Relaxed crystal structures

Au2TeI6 (C2/c), relaxed in r2SCAN+rVV10:
{"group": "C2/c", "cell": {"a": 13.929, "b": 13.974, "c": 7.226, "beta": 96.47}, "sites": [["Au", "8f", 0.1052, 0.0033, 0.3218], ["Te", "4e", 0, 0.4056, 0.25], ["I", "8f", 0.1194, 0.131, 0.5817], ["I", "8f", 0.1264, 0.2738, 0.1102], ["I", "8f", 0.127, 0.4268, 0.6087]]}

Tl2PtI6 (P21/c), relaxed in r2SCAN+rVV10:
{"group": "P2_1/n", "cell": {"a": 7.472, "b": 7.586, "c": 11.436, "beta": 91.56}, "sites": [["Tl", "4e", 0.9686, 0.4381, 0.2513], ["Pt", "2a", 0, 0, 0], ["I", "4e", 0.0546, -0.0157, 0.2332], ["I", "4e", 0.198, 0.2953, 0.9866], ["I", "4e", 0.2948, 0.8016, 0.9748]]}

SnGe2I6 (R-3), relaxed in r2SCAN+rVV10:
{"group": "R-3", "cell": {"a": 7.472, "c": 20.792}, "sites": [["Ge", "6c", 0, 0, 0.3321], ["Sn", "3a", 0, 0, 0], ["I", "18f", 0.3514, 0.0026, 0.0856]]}

Sn2GeI6 (R-3), relaxed in r2SCAN+rVV10:
{"group": "R-3", "cell": {"a": 7.623, "c": 20.889}, "sites": [["Sn", "6c", 0, 0, 0.3324], ["Ge", "3a", 0, 0, 0], ["I", "18f", 0.3137, -0.0063, 0.0869]]}

CdGe2I6 (R-3), relaxed in r2SCAN+rVV10:
{"group": "R-3", "cell": {"a": 7.325, "c": 20.737}, "sites": [["Ge", "6c", 0, 0, 0.3336], ["Cd", "3a", 0, 0, 0], ["I", "18f", 0.3329, -0.0003, 0.0841]]}

PbGe2I6 (R-3), relaxed in r2SCAN+rVV10:
{"group": "R-3", "cell": {"a": 7.523, "c": 20.818}, "sites": [["Ge", "6c", 0, 0, 0.3312], ["Pb", "3a", 0, 0, 0], ["I", "18f", 0.3568, 0.0037, 0.0859]]}

CdSn2I6 (R-3), relaxed in r2SCAN+rVV10:
{"group": "R-3", "cell": {"a": 7.649, "c": 20.875}, "sites": [["Sn", "6c", 0, 0, 0.3325], ["Cd", "3a", 0, 0, 0], ["I", "18f", 0.3124, -0.0076, 0.0863]]}

Ge2SiI6 (R-3), relaxed in r2SCAN+rVV10:
{"group": "R-3", "cell": {"a": 7.278, "c": 20.629}, "sites": [["Ge", "6c", 0, 0, 0.3334], ["Si", "3a", 0, 0, 0], ["I", "18f", 0.3282, -0.0006, 0.0841]]}

CdSn2I6 (C2/m), relaxed in r2SCAN+rVV10:
{"group": "C2/m", "cell": {"a": 14.046, "b": 4.374, "c": 10.677, "beta": 91.02}, "sites": [["Cd", "2a", 0, 0, 0], ["Sn", "4i", 0.2707, 0, 0.3019], ["I", "4i", 0.9279, 0, 0.2644], ["I", "4i", 0.6377, 0, 0.0655], ["I", "4i", 0.6396, 0, 0.4396]]}

CdSn2I6 (C2/m), relaxed in r2SCAN+rVV10:
{"group": "C2/m", "cell": {"a": 22.988, "b": 4.385, "c": 6.977, "beta": 90.44}, "sites": [["Cd", "2a", 0, 0, 0], ["Sn", "4i", 0.3345, 0, -0.0038], ["I", "4i", 0.1037, 0, 0.2622], ["I", "4i", 0.4483, 0, 0.2456], ["I", "4i", 0.781, 0, 0.2707]]}
